Relaxed structures from a DFT study of one He atom in amorphous Si2N2O

They can include metastable forms, forms that only their symmetry keeps from distorting, and reference structures, such as a clean host or a free molecule. Many lattices were held, and may come from another functional. Learned potentials proposed many of the starting structures, and made any amorphous part.

A cell of the film with one added He (1 He, 44 N, 22 O and 44 Si atoms), relaxed in r2SCAN+rVV10:
111
Lattice="10.8818 0.0427 0.0285 0.0427 10.5321 -0.1121 0.0285 -0.1121 10.9284" pbc="T T T"
Si 9.549 8.638 -0.058
Si 2.852 0.14 0.109
Si 0.72 2.408 0.311
N 9.249 5.293 0.287
Si 8.894 3.569 0.587
Si 7.185 0.106 0.652
Si 2.29 5.03 0.666
Si 5.209 6.081 0.769
N 6.868 6.468 1.315
N 4.71 7.662 1.347
N 3.908 5.067 1.382
O 6.758 9.42 1.448
N 9.372 7.912 1.524
N 3.526 10.506 1.546
O 7.252 1.404 1.584
Si 8.566 6.307 1.554
N 1.89 7.97 1.616
Si 3.449 8.728 1.812
N 0.884 2.483 1.93
O 1.29 5.411 1.899
Si 6.278 7.96 1.95
N 8.981 3.054 2.299
Si 1.459 6.782 2.753
Si 7.764 2.015 2.987
Si 10.592 2.896 3.018
O 0.101 9.714 2.977
Si 3.8 5.241 3.132
O 8.798 5.773 3.114
Si 10.056 8.43 3.073
Si 3.412 0.242 3.38
N 3.712 9.107 3.495
N 6.609 7.992 3.61
N 2.853 6.576 3.699
N 0.06 7.064 3.702
N 5.367 5.406 3.76
O 1.971 0.709 3.9
N 2.949 3.984 3.86
N 7.279 0.497 3.974
O 10.357 1.622 4.098
N 6.75 2.881 4.085
N 10.898 4.262 4.105
Si 0.454 0.292 4.228
O 8.971 8.856 4.195
N 4.391 1.335 4.326
Si 9.99 5.717 4.261
Si 7.445 9.362 4.254
Si 3.451 7.875 4.605
Si 6.061 6.727 4.683
Si 6.074 1.436 4.753
Si 6.077 4.266 4.832
Si 3.565 2.784 4.901
Si 1.522 4.238 4.902
N 6.932 5.544 5.623
N 4.814 7.421 5.567
N 2.067 2.842 5.737
O 6.86 9.292 5.754
N 0.488 10.277 5.78
N 4.891 3.465 5.884
O 1.299 5.473 6.012
N 9.559 5.841 6.028
N 2.673 8.421 6.003
O 9.231 1.258 6.479
N 6.357 1.297 6.625
O 8.001 3.49 6.55
Si 8.145 5.127 6.744
Si 1.304 9.045 6.694
Si 0.103 6.156 6.93
Si 4.11 8.165 6.905
Si 10.653 0.805 7.122
Si 7.981 2.013 7.134
O 0.342 7.769 7.069
Si 6.379 10.075 7.054
Si 5.082 2.533 7.309
Si 2.124 2.686 7.392
N 4.751 9.705 7.419
N 3.577 1.738 7.595
O 0.727 1.934 7.734
O 6.55 7.157 7.91
O 2.221 4.14 8.123
N 1.975 9.858 8.119
N 7.601 9.635 8.174
Si 3.486 0.151 8.298
He 9.868 3.321 8.259
O 3.958 7.245 8.258
N 10.309 10.481 8.449
N 8.038 5.117 8.533
N 10.805 5.579 8.624
N 5.856 3.123 8.708
N 8.079 1.641 8.777
Si 7.402 8.146 8.944
Si 8.69 0.086 9.122
Si 5.337 7.028 9.06
Si 1.382 4.888 9.324
Si 0.775 10.082 9.398
Si 6.688 4.487 9.473
Si 9.295 5.809 9.536
N 8.783 7.477 9.711
O 3.862 0.5 9.842
Si 6.788 2.106 9.786
O 6.041 8.258 9.919
N 5.478 5.618 9.993
N 2.073 6.157 10.33
N 0.324 8.633 10.298
O 6.289 0.698 10.419
O 2.887 8.903 10.538
N 1.341 0.728 10.624
N 1.569 3.724 10.6
O 10.042 2.555 10.721
N 7.323 3.427 10.744
N 8.708 10.042 10.659
Si 1.711 7.768 10.843

A cell of the film with one added He (1 He, 44 N, 22 O and 44 Si atoms), relaxed in r2SCAN+rVV10:
111
Lattice="10.9159 -0.0544 0.1311 -0.0544 10.9652 0.2415 0.1311 0.2415 10.8042" pbc="T T T"
O 2.271 2.841 0.099
N 1.863 0.17 0.306
N 1.965 6.478 0.438
O 4.128 9.865 0.545
Si 0.448 7.113 0.775
O 7.088 1.913 0.95
N 9.028 4.026 0.932
Si 3.507 6.01 0.906
O 7.638 10.491 0.956
Si 6.317 3.32 1.073
Si 10.099 2.668 1.211
N 0.652 8.795 1.209
N 4.669 2.953 1.299
N 4.434 7.414 1.331
Si 3.123 10.66 1.512
O 7.619 6.347 1.67
Si 8.693 7.563 1.66
Si 7.818 0.753 1.753
N 10.134 6.494 1.867
O 0.39 3.206 2.026
N 9.4 1.355 2.128
O 3.473 5.088 2.177
Si 8.3 4.965 2.285
N 3.835 0.685 2.477
N 6.822 4.113 2.557
Si 4.015 2.366 2.791
Si 3.933 7.972 2.873
Si 0.961 9.075 2.882
N 2.717 9.405 2.909
N 8.351 8.564 3.06
N 7.07 0.142 3.151
N 5.146 9.069 3.413
Si 1.08 3.308 3.508
Si 10.731 6.041 3.492
Si 10.181 0.801 3.573
N 2.754 3.182 3.563
Si 6.847 9.393 3.584
Si 3.021 5.121 3.747
N 10.748 10.144 3.731
N 1.116 5.056 3.795
N 9.154 5.305 3.826
O 3.16 6.894 3.776
N 0.185 7.769 3.777
O 5.278 2.455 3.893
Si 4.058 10.398 3.854
Si 5.96 3.984 4.051
Si 9.745 8.758 4.128
N 0.217 2.032 4.364
N 4.637 4.915 4.644
Si 7.464 0.288 4.847
N 9.088 0.66 4.903
O 7.239 6.821 5.122
N 7.149 4.109 5.31
Si 8.192 5.481 5.264
N 7.044 9.57 5.29
N 4.156 10.998 5.42
He 2.458 8.502 5.585
O 9.261 8.269 5.682
N 6.706 1.423 5.863
Si 10.144 1.561 5.907
Si 4.966 1.432 5.998
O 2.718 5.203 6.15
Si 7.341 8.137 6.094
Si 4.251 4.562 6.288
Si 7.535 2.841 6.397
N 4.141 2.861 6.559
N 9.28 2.893 6.579
O 0.653 7.021 6.596
N 9.214 5.734 6.681
Si 9.992 7.32 6.883
Si 3.825 10.339 7.027
N 10.696 0.414 7.085
Si 1.571 5.774 7.131
O 4.652 9.012 7.328
O 2.213 10.329 7.274
O 0.538 4.536 7.416
Si 9.833 4.272 7.478
N 4.575 0.673 7.573
N 7.075 7.881 7.65
N 5.002 5.137 7.801
Si 1.258 0.35 7.853
O 6.928 3.186 7.852
Si 3.759 2.052 8.106
N 9.741 8.452 8.157
N 2.489 6.404 8.415
Si 5.797 8.498 8.448
Si 9.912 10.195 8.445
N 2.087 1.685 8.583
Si 5.882 3.925 8.826
Si 4.131 6.093 8.925
O 9.333 3.985 8.991
O 8.506 10.629 9.13
N 4.589 2.879 9.331
N 0.318 10.53 9.382
N 4.721 7.591 9.453
Si 1.838 7.371 9.626
O 8.613 6.258 9.689
Si 9.49 7.61 9.656
O 2.314 8.95 9.778
N 0.166 7.304 9.916
N 6.261 9.373 9.925
Si 8.489 4.71 10.173
Si 1.547 1.883 10.255
N 6.809 4.292 10.283
N 4.111 5.252 10.418
Si 7.793 9.877 10.407
Si 1.271 9.932 10.637
O 10.912 2.272 10.654
Si 3.913 3.594 10.724
Si 4.926 8.688 10.794
N 8.839 8.579 10.917

A cell of the film with one added He (1 He, 44 N, 22 O and 44 Si atoms), relaxed in r2SCAN+rVV10:
111
Lattice="10.9159 -0.0544 0.1311 -0.0544 10.9652 0.2415 0.1311 0.2415 10.8042" pbc="T T T"
N 1.862 0.17 0.301
N 1.962 6.477 0.436
O 4.129 9.868 0.544
Si 0.446 7.113 0.773
N 9.026 4.026 0.93
Si 3.503 6.013 0.909
O 7.081 1.919 0.97
O 7.642 10.498 0.95
Si 6.309 3.325 1.074
Si 10.098 2.669 1.21
N 0.653 8.795 1.207
N 4.66 2.958 1.295
N 4.427 7.417 1.337
Si 3.122 10.663 1.509
O 7.618 6.35 1.665
Si 8.694 7.563 1.66
Si 7.818 0.754 1.756
N 10.134 6.494 1.865
O 0.389 3.209 2.025
N 9.399 1.357 2.128
O 3.468 5.103 2.189
Si 8.297 4.967 2.282
N 3.832 0.688 2.476
N 6.815 4.123 2.553
Si 4.012 2.371 2.79
Si 3.929 7.974 2.882
Si 0.959 9.076 2.882
N 2.715 9.408 2.909
N 8.349 8.564 3.058
N 7.07 0.14 3.152
N 5.145 9.072 3.413
Si 1.078 3.31 3.508
Si 10.729 6.043 3.491
Si 10.18 0.803 3.573
N 2.752 3.185 3.566
Si 6.845 9.392 3.586
N 10.744 10.146 3.727
N 1.112 5.058 3.798
Si 3.018 5.128 3.76
N 9.152 5.307 3.822
O 3.156 6.908 3.803
N 0.182 7.771 3.774
O 5.279 2.459 3.886
Si 4.056 10.4 3.851
Si 5.958 3.988 4.048
Si 9.742 8.76 4.126
N 0.216 2.034 4.364
N 4.639 4.918 4.645
Si 7.462 0.288 4.848
N 9.085 0.664 4.902
O 7.239 6.822 5.122
N 7.151 4.109 5.303
Si 8.193 5.482 5.261
N 7.043 9.57 5.291
N 4.157 10.998 5.418
O 9.26 8.271 5.68
N 6.704 1.423 5.866
Si 10.142 1.561 5.906
Si 4.964 1.43 6.001
O 2.717 5.199 6.143
Si 7.341 8.137 6.096
Si 4.253 4.564 6.288
Si 7.534 2.844 6.394
N 4.142 2.862 6.556
N 9.279 2.893 6.579
O 0.664 7.032 6.577
N 9.219 5.736 6.675
Si 10.001 7.321 6.874
Si 3.821 10.332 7.02
N 10.694 0.409 7.081
Si 1.573 5.781 7.121
O 4.654 9.009 7.326
O 2.206 10.312 7.254
O 0.537 4.545 7.413
Si 9.834 4.275 7.476
N 4.561 0.671 7.571
N 7.075 7.88 7.652
Si 1.258 0.339 7.843
O 6.924 3.204 7.843
N 4.998 5.146 7.799
Si 3.75 2.054 8.1
N 9.745 8.445 8.152
N 2.486 6.405 8.412
Si 9.914 10.187 8.44
Si 5.796 8.494 8.451
N 2.081 1.679 8.575
Si 5.875 3.934 8.822
Si 4.125 6.097 8.925
O 9.332 3.986 8.988
O 8.509 10.614 9.127
N 4.575 2.892 9.321
N 0.32 10.524 9.376
He 6.589 1.163 9.459
N 4.714 7.593 9.455
Si 1.836 7.37 9.623
O 8.607 6.257 9.688
Si 9.489 7.606 9.652
O 2.314 8.948 9.776
N 0.165 7.301 9.914
N 6.266 9.36 9.932
Si 1.541 1.88 10.248
Si 8.486 4.708 10.171
N 6.806 4.288 10.28
N 4.107 5.256 10.421
Si 7.798 9.871 10.408
Si 1.272 9.93 10.634
O 10.907 2.27 10.652
Si 3.904 3.597 10.719
Si 4.925 8.687 10.798
O 2.394 3.083 10.893
N 8.845 8.577 10.917

A cell of the film with one added He (1 He, 44 N, 22 O and 44 Si atoms), relaxed in r2SCAN+rVV10:
111
Lattice="10.9159 -0.0544 0.1311 -0.0544 10.9652 0.2415 0.1311 0.2415 10.8042" pbc="T T T"
O 2.279 2.815 0.111
N 1.864 0.164 0.308
N 1.968 6.5 0.433
O 4.134 9.866 0.555
Si 0.45 7.129 0.772
O 7.081 1.914 0.949
N 9.026 4.021 0.928
Si 3.501 6.014 0.908
O 7.629 10.493 0.954
Si 6.315 3.324 1.074
Si 10.095 2.661 1.211
N 0.65 8.806 1.212
N 4.668 2.962 1.306
N 4.433 7.413 1.339
Si 3.123 10.66 1.515
O 7.621 6.345 1.661
Si 8.691 7.563 1.654
Si 7.811 0.754 1.753
N 10.137 6.496 1.856
O 0.387 3.208 2.023
N 9.393 1.354 2.13
O 3.457 5.103 2.187
Si 8.3 4.963 2.281
N 3.831 0.688 2.479
N 6.822 4.115 2.557
Si 4.013 2.369 2.795
Si 3.931 7.972 2.883
Si 0.959 9.079 2.886
N 2.716 9.406 2.914
N 8.348 8.564 3.055
N 7.066 0.143 3.152
N 5.145 9.07 3.414
Si 1.077 3.31 3.506
Si 10.73 6.044 3.486
Si 10.176 0.802 3.574
N 2.752 3.184 3.567
Si 6.845 9.393 3.583
N 10.743 10.146 3.731
N 1.111 5.058 3.796
Si 3.016 5.127 3.761
N 9.152 5.309 3.819
O 3.158 6.906 3.805
N 0.18 7.771 3.771
O 5.278 2.456 3.893
Si 4.057 10.399 3.854
Si 5.959 3.984 4.051
Si 9.74 8.759 4.123
N 0.214 2.034 4.362
N 4.638 4.914 4.646
Si 7.461 0.288 4.848
N 9.084 0.664 4.904
O 7.237 6.823 5.118
N 7.15 4.111 5.309
Si 8.192 5.484 5.259
N 7.042 9.57 5.289
N 4.157 10.996 5.42
O 9.257 8.272 5.676
N 6.704 1.423 5.865
Si 10.141 1.565 5.905
Si 4.965 1.427 6.004
O 2.718 5.202 6.145
Si 7.336 8.137 6.094
Si 4.251 4.559 6.29
Si 7.533 2.842 6.396
N 4.141 2.857 6.564
N 9.278 2.898 6.574
O 0.661 7.041 6.581
N 9.216 5.742 6.673
Si 9.996 7.328 6.874
Si 3.817 10.33 7.021
N 10.692 0.419 7.085
Si 1.572 5.789 7.12
O 4.64 9.001 7.327
O 2.202 10.318 7.253
O 0.535 4.551 7.401
Si 9.831 4.279 7.47
N 4.567 0.664 7.574
N 7.067 7.878 7.649
Si 1.256 0.343 7.845
N 4.996 5.134 7.805
O 6.925 3.186 7.851
Si 3.758 2.046 8.109
N 9.734 8.457 8.148
N 2.485 6.414 8.411
Si 5.789 8.493 8.449
Si 9.907 10.199 8.442
N 2.086 1.677 8.583
Si 5.879 3.923 8.827
Si 4.123 6.09 8.928
O 9.326 3.984 8.981
O 8.501 10.632 9.129
N 4.589 2.874 9.335
N 0.317 10.527 9.377
N 4.718 7.585 9.46
Si 1.846 7.393 9.62
O 8.632 6.257 9.688
Si 9.493 7.619 9.651
O 2.329 8.969 9.776
N 0.175 7.345 9.911
N 6.255 9.372 9.923
He 0.722 4.717 10.007
Si 8.489 4.709 10.168
Si 1.546 1.87 10.257
N 6.807 4.296 10.282
N 4.095 5.247 10.421
Si 7.787 9.879 10.404
Si 1.269 9.934 10.636
O 10.91 2.253 10.66
Si 3.912 3.587 10.728
Si 4.925 8.687 10.8
N 8.832 8.581 10.912

A cell of the film with one added He (1 He, 44 N, 22 O and 44 Si atoms), relaxed in r2SCAN+rVV10:
111
Lattice="10.9159 -0.0544 0.1311 -0.0544 10.9652 0.2415 0.1311 0.2415 10.8042" pbc="T T T"
O 2.266 2.841 0.093
N 1.86 0.171 0.304
N 1.962 6.477 0.433
O 4.121 9.863 0.549
Si 0.446 7.111 0.771
O 7.08 1.909 0.946
N 9.026 4.026 0.927
Si 3.503 6.01 0.906
O 7.652 10.492 0.958
Si 6.313 3.318 1.07
Si 10.096 2.669 1.208
N 0.652 8.793 1.206
N 4.664 2.953 1.298
N 4.427 7.413 1.337
Si 3.117 10.662 1.513
O 7.616 6.345 1.665
Si 8.69 7.561 1.657
Si 7.815 0.755 1.754
N 10.133 6.493 1.863
O 0.389 3.206 2.022
N 9.395 1.361 2.129
O 3.466 5.091 2.179
Si 8.297 4.963 2.281
N 3.829 0.685 2.479
N 6.82 4.109 2.553
Si 4.012 2.366 2.791
Si 3.921 7.974 2.876
Si 0.954 9.074 2.881
N 2.709 9.407 2.912
N 8.344 8.56 3.058
N 7.066 0.141 3.15
N 5.138 9.069 3.414
Si 1.076 3.306 3.506
Si 10.727 6.041 3.49
Si 10.176 0.803 3.572
N 2.75 3.181 3.563
Si 6.841 9.392 3.584
Si 3.015 5.121 3.749
N 10.739 10.145 3.724
N 1.109 5.054 3.795
N 9.15 5.305 3.822
O 3.138 6.9 3.779
N 0.177 7.77 3.773
O 5.277 2.451 3.891
Si 4.052 10.398 3.856
Si 5.958 3.981 4.048
Si 9.737 8.759 4.123
N 0.215 2.031 4.363
N 4.635 4.908 4.636
Si 7.46 0.288 4.846
N 9.084 0.663 4.902
O 7.243 6.824 5.13
N 7.148 4.111 5.309
Si 8.193 5.483 5.263
N 7.04 9.57 5.289
N 4.157 10.996 5.423
He 4.643 7.298 5.741
O 9.26 8.277 5.682
N 6.705 1.425 5.863
Si 10.141 1.562 5.905
Si 4.964 1.435 5.999
O 2.721 5.208 6.141
Si 7.351 8.143 6.101
Si 4.252 4.561 6.283
Si 7.535 2.843 6.395
N 4.136 2.864 6.555
N 9.281 2.897 6.576
O 0.667 7.037 6.58
N 9.223 5.74 6.675
Si 10.004 7.326 6.876
Si 3.821 10.347 7.032
N 10.691 0.415 7.083
Si 1.578 5.786 7.122
O 2.206 10.323 7.258
O 0.542 4.55 7.413
O 4.653 9.039 7.37
Si 9.838 4.278 7.474
N 4.568 0.684 7.573
N 7.078 7.894 7.656
Si 1.255 0.346 7.846
N 5.003 5.139 7.798
O 6.927 3.186 7.851
Si 3.752 2.059 8.103
N 9.746 8.451 8.153
N 2.495 6.411 8.409
Si 9.911 10.194 8.443
Si 5.803 8.506 8.463
N 2.082 1.684 8.578
Si 5.88 3.926 8.824
Si 4.135 6.095 8.925
O 9.335 3.989 8.986
O 8.504 10.626 9.129
N 4.584 2.883 9.329
N 0.318 10.529 9.378
N 4.731 7.587 9.462
Si 1.838 7.371 9.622
O 8.609 6.259 9.685
Si 9.489 7.608 9.651
O 2.314 8.95 9.774
N 0.166 7.301 9.911
N 6.262 9.376 9.941
Si 8.488 4.71 10.168
Si 1.542 1.882 10.251
N 6.807 4.29 10.28
N 4.108 5.252 10.419
Si 7.797 9.878 10.411
Si 1.271 9.931 10.634
O 10.908 2.27 10.652
Si 3.908 3.594 10.723
Si 4.926 8.687 10.802
N 8.841 8.577 10.915

A cell of the film with one added He (1 He, 44 N, 22 O and 44 Si atoms), relaxed in r2SCAN+rVV10:
111
Lattice="10.9159 -0.0544 0.1311 -0.0544 10.9652 0.2415 0.1311 0.2415 10.8042" pbc="T T T"
N 1.85 0.18 0.298
N 1.951 6.465 0.424
O 4.126 9.905 0.531
Si 0.444 7.118 0.761
O 7.08 1.922 0.939
N 9.034 4.033 0.918
Si 3.5 6.027 0.899
O 7.653 10.507 0.939
Si 6.317 3.333 1.067
Si 10.105 2.68 1.196
N 0.653 8.8 1.197
N 4.668 2.974 1.294
N 4.387 7.457 1.308
Si 3.114 10.684 1.502
O 7.636 6.339 1.619
Si 8.69 7.569 1.636
Si 7.821 0.767 1.739
N 10.133 6.504 1.855
O 0.397 3.219 2.012
N 9.401 1.373 2.115
O 3.497 5.128 2.188
Si 8.309 4.969 2.27
N 3.82 0.708 2.471
N 6.829 4.12 2.552
Si 4.015 2.386 2.785
Si 3.91 8.004 2.865
Si 0.95 9.089 2.87
N 2.704 9.428 2.902
N 8.335 8.56 3.042
N 7.077 0.154 3.138
He 5.887 6.608 3.2
N 5.135 9.098 3.394
Si 1.083 3.326 3.496
Si 10.731 6.056 3.481
Si 10.179 0.818 3.56
N 2.758 3.206 3.556
Si 6.839 9.407 3.57
N 10.731 10.156 3.709
N 1.117 5.074 3.785
Si 3.029 5.142 3.756
N 9.154 5.319 3.814
O 3.169 6.925 3.799
N 0.177 7.784 3.763
Si 4.051 10.421 3.843
O 5.283 2.458 3.882
Si 5.969 3.982 4.05
Si 9.732 8.767 4.109
N 0.221 2.045 4.35
N 4.645 4.91 4.647
Si 7.468 0.298 4.835
N 9.089 0.679 4.893
O 7.255 6.827 5.146
N 7.162 4.112 5.305
Si 8.204 5.487 5.262
N 7.048 9.579 5.274
N 4.158 11.01 5.412
O 9.265 8.285 5.67
N 6.711 1.429 5.858
Si 10.151 1.572 5.895
Si 4.972 1.433 6
O 2.724 5.203 6.135
Si 7.359 8.155 6.095
Si 4.258 4.561 6.286
Si 7.544 2.845 6.394
N 4.148 2.861 6.56
N 9.291 2.902 6.574
O 0.676 7.041 6.567
N 9.235 5.744 6.67
Si 10.013 7.333 6.862
Si 3.826 10.336 7.011
N 10.703 0.421 7.07
Si 1.583 5.79 7.114
O 2.212 10.317 7.248
O 4.657 9.009 7.305
O 0.549 4.554 7.412
Si 9.845 4.283 7.472
N 4.574 0.667 7.569
N 7.095 7.915 7.654
Si 1.265 0.346 7.835
O 6.934 3.189 7.848
N 5.007 5.143 7.797
Si 3.765 2.05 8.103
N 9.755 8.46 8.136
N 2.496 6.415 8.403
Si 5.801 8.514 8.439
Si 9.916 10.202 8.428
N 2.093 1.681 8.57
Si 5.887 3.931 8.821
Si 4.137 6.106 8.918
O 9.338 3.993 8.982
O 8.508 10.635 9.11
N 4.594 2.885 9.327
N 4.728 7.604 9.441
N 0.323 10.531 9.364
Si 1.836 7.373 9.615
Si 9.488 7.62 9.634
O 8.616 6.266 9.666
O 2.322 8.952 9.777
N 0.164 7.317 9.901
N 6.251 9.401 9.914
Si 1.546 1.89 10.239
Si 8.493 4.721 10.161
N 6.812 4.303 10.276
N 4.112 5.266 10.414
Si 7.79 9.892 10.389
O 10.914 2.284 10.637
Si 1.271 9.937 10.626
Si 3.914 3.606 10.715
Si 4.906 8.72 10.776
O 2.405 3.089 10.886
N 8.834 8.588 10.895

A cell of the film with one added He (1 He, 44 N, 22 O and 44 Si atoms), relaxed in r2SCAN+rVV10:
111
Lattice="10.9159 -0.0544 0.1311 -0.0544 10.9652 0.2415 0.1311 0.2415 10.8042" pbc="T T T"
O 2.269 2.828 0.098
N 1.848 0.162 0.314
N 1.933 6.431 0.431
O 4.127 9.892 0.549
Si 0.439 7.103 0.778
N 9.03 4.021 0.938
Si 3.482 6.004 0.912
O 7.656 10.513 0.928
O 7.078 1.913 0.968
Si 6.31 3.321 1.084
Si 10.101 2.664 1.215
N 0.654 8.781 1.218
N 4.662 2.957 1.309
N 4.356 7.439 1.313
He 6.512 8.39 1.496
Si 3.112 10.668 1.521
O 7.628 6.339 1.68
Si 8.7 7.56 1.669
Si 7.819 0.749 1.753
N 10.132 6.489 1.876
O 0.394 3.2 2.03
N 9.399 1.353 2.134
O 3.48 5.104 2.199
Si 8.304 4.957 2.293
N 3.826 0.687 2.489
N 6.821 4.112 2.565
Si 4.013 2.368 2.802
Si 3.909 7.977 2.881
Si 0.956 9.071 2.891
N 2.708 9.409 2.918
N 8.354 8.56 3.075
N 7.073 0.13 3.153
N 5.135 9.061 3.435
Si 1.08 3.307 3.514
Si 10.73 6.039 3.502
Si 10.181 0.799 3.578
N 2.754 3.185 3.575
Si 6.842 9.386 3.608
N 10.745 10.142 3.735
N 1.113 5.055 3.803
Si 3.02 5.126 3.768
N 9.155 5.297 3.834
O 3.152 6.905 3.809
N 0.182 7.766 3.785
O 5.279 2.453 3.899
Si 4.051 10.394 3.862
Si 5.961 3.981 4.059
Si 9.743 8.756 4.136
N 0.217 2.03 4.37
N 4.641 4.913 4.654
Si 7.465 0.286 4.852
N 9.088 0.659 4.908
O 7.242 6.818 5.13
N 7.15 4.104 5.319
Si 8.194 5.476 5.271
N 7.045 9.569 5.307
N 4.153 10.998 5.424
O 9.26 8.265 5.69
N 6.705 1.418 5.869
Si 10.145 1.556 5.912
Si 4.966 1.423 6.008
O 2.718 5.19 6.147
Si 7.349 8.132 6.105
Si 4.254 4.552 6.296
Si 7.535 2.835 6.405
N 4.143 2.851 6.569
N 9.28 2.886 6.587
O 0.662 7.023 6.584
N 9.218 5.73 6.686
Si 10 7.314 6.884
Si 3.824 10.324 7.022
N 10.699 0.404 7.087
Si 1.571 5.77 7.124
O 4.656 8.997 7.309
O 2.211 10.299 7.267
O 0.537 4.533 7.415
Si 9.833 4.267 7.484
N 4.57 0.657 7.578
N 7.081 7.871 7.66
N 4.999 5.127 7.809
Si 1.262 0.328 7.851
O 6.928 3.178 7.861
Si 3.759 2.038 8.114
N 9.741 8.441 8.156
N 2.481 6.391 8.416
Si 5.794 8.49 8.442
Si 9.913 10.182 8.441
N 2.088 1.665 8.586
Si 5.881 3.917 8.835
Si 4.123 6.083 8.928
O 9.334 3.981 8.997
O 8.499 10.616 9.111
N 4.588 2.869 9.339
N 4.71 7.585 9.439
N 0.321 10.508 9.379
Si 1.824 7.35 9.629
O 8.607 6.251 9.695
Si 9.476 7.607 9.658
O 2.323 8.928 9.801
N 0.154 7.311 9.919
N 6.235 9.378 9.915
Si 8.488 4.703 10.18
Si 1.541 1.872 10.255
N 6.807 4.286 10.291
N 4.105 5.248 10.426
Si 7.778 9.88 10.391
Si 1.267 9.918 10.644
O 10.909 2.267 10.655
Si 3.909 3.587 10.729
Si 4.869 8.703 10.765
N 8.822 8.576 10.918

A cell of the film with one added He (1 He, 44 N, 22 O and 44 Si atoms), relaxed in r2SCAN+rVV10:
111
Lattice="11.3373 0.2535 -0.1666 0.2492 10.9846 -0.1479 -0.1631 -0.1485 10.6137" pbc="T T T"
Si 9.518 6.402 0.104
N 3.45 2.302 0.204
N 6.627 4.73 0.213
O 6.67 9.059 0.215
N 3.692 10.604 0.245
Si 7.112 1.428 0.343
Si 10.748 4.355 0.343
N 10.918 9.669 0.269
Si 0.147 1.748 0.705
N 8.388 0.283 0.851
N 11.035 5.907 0.92
N 4.196 8.076 0.942
N 1.002 0.544 1.447
O 8.645 6.821 1.377
Si 3 5.062 1.472
Si 5.713 8.757 1.493
N 10.741 3.141 1.563
Si 6.162 4.054 1.633
Si 0.588 9.954 1.643
Si 2.828 10.968 1.624
N 6.39 2.244 1.66
Si 3.508 2.725 1.894
N 4.448 4.197 2.03
N 2.04 3.653 2.067
N 2.211 6.437 2.206
N 2.135 9.401 2.169
Si 3.079 7.931 2.289
Si 8.922 10.805 2.343
O 6.417 7.581 2.352
Si 0.49 6.144 2.525
Si 8.008 7.558 2.628
N 3.478 1.18 2.653
N 5.65 9.964 2.732
N 8.767 9.128 2.849
Si 0.578 3.342 2.928
O 11.253 7.84 2.881
N 10.783 10.623 2.868
Si 6.924 2.283 3.294
N 7.084 4.029 3.268
N 8.207 1.09 3.536
Si 10.33 8.986 3.546
Si 4.689 0.436 3.586
N 0.126 4.837 3.671
O 4.027 7.907 3.653
O 0.623 1.972 3.813
N 8.175 6.684 4.062
Si 5.094 9.046 4.187
Si -0.048 0.578 4.309
N 5.65 1.637 4.313
Si 7.698 5.041 4.525
N 4.156 10.429 4.588
O 1.407 10.678 4.745
Si 10.767 5.043 5.106
O 10.453 8.986 5.133
Si 8.489 1.167 5.268
N 10.205 1.317 5.37
N 9.134 4.548 5.438
He 3.185 4.788 5.368
N 6.342 8.623 5.374
Si 7.429 7.272 5.512
Si 2.816 10.845 5.503
O 11.049 6.505 5.725
N 7.6 2.589 5.807
N 6.664 5.734 5.845
Si 6.171 1.63 5.979
O 0.297 3.562 5.978
N 7.329 0.22 6.128
O 2.728 1.428 6.114
Si 10.953 2.477 6.414
Si 10.39 7.862 6.355
Si 6.787 9.844 6.597
N 8.684 7.685 6.675
O 2.837 9.781 6.75
Si 8.448 3.675 6.844
O 5.36 10.581 6.887
O 5.058 2.286 6.966
Si 3.49 2.031 7.444
Si 6.291 5.466 7.531
N 9.79 2.938 7.607
O 0.531 1.451 7.723
N 11.322 8.281 7.692
Si 4.039 10.185 7.756
O 4.728 5.303 7.983
O 2.255 6.2 8.046
N 7.366 4.241 8.053
N 7.244 9.335 8.186
N 2.825 3.395 8.253
O 6.748 6.797 8.345
Si 8.024 7.796 8.285
N 3.406 0.735 8.562
Si 3.271 5.05 8.625
Si 10.83 2.212 8.732
Si 1.322 7.362 8.685
O 9.662 9.898 8.793
N 4.662 9.138 8.931
O 2.264 8.546 9.299
Si 10.562 8.499 9.356
N 9.169 7.453 9.51
Si 6.193 9.738 9.454
Si 7.588 3.95 9.788
O 7.696 2.298 9.931
Si 2.3 3.216 9.895
N 10.306 1.202 9.962
O 0.433 7.119 10.02
N 5.728 0.412 10.105
Si 4.009 0.768 10.145
N 0.509 2.899 10.096
N 9.175 4.618 10.131
Si 3.544 8.885 10.191
Si 9.736 10.732 10.164
N 2.766 4.834 10.326
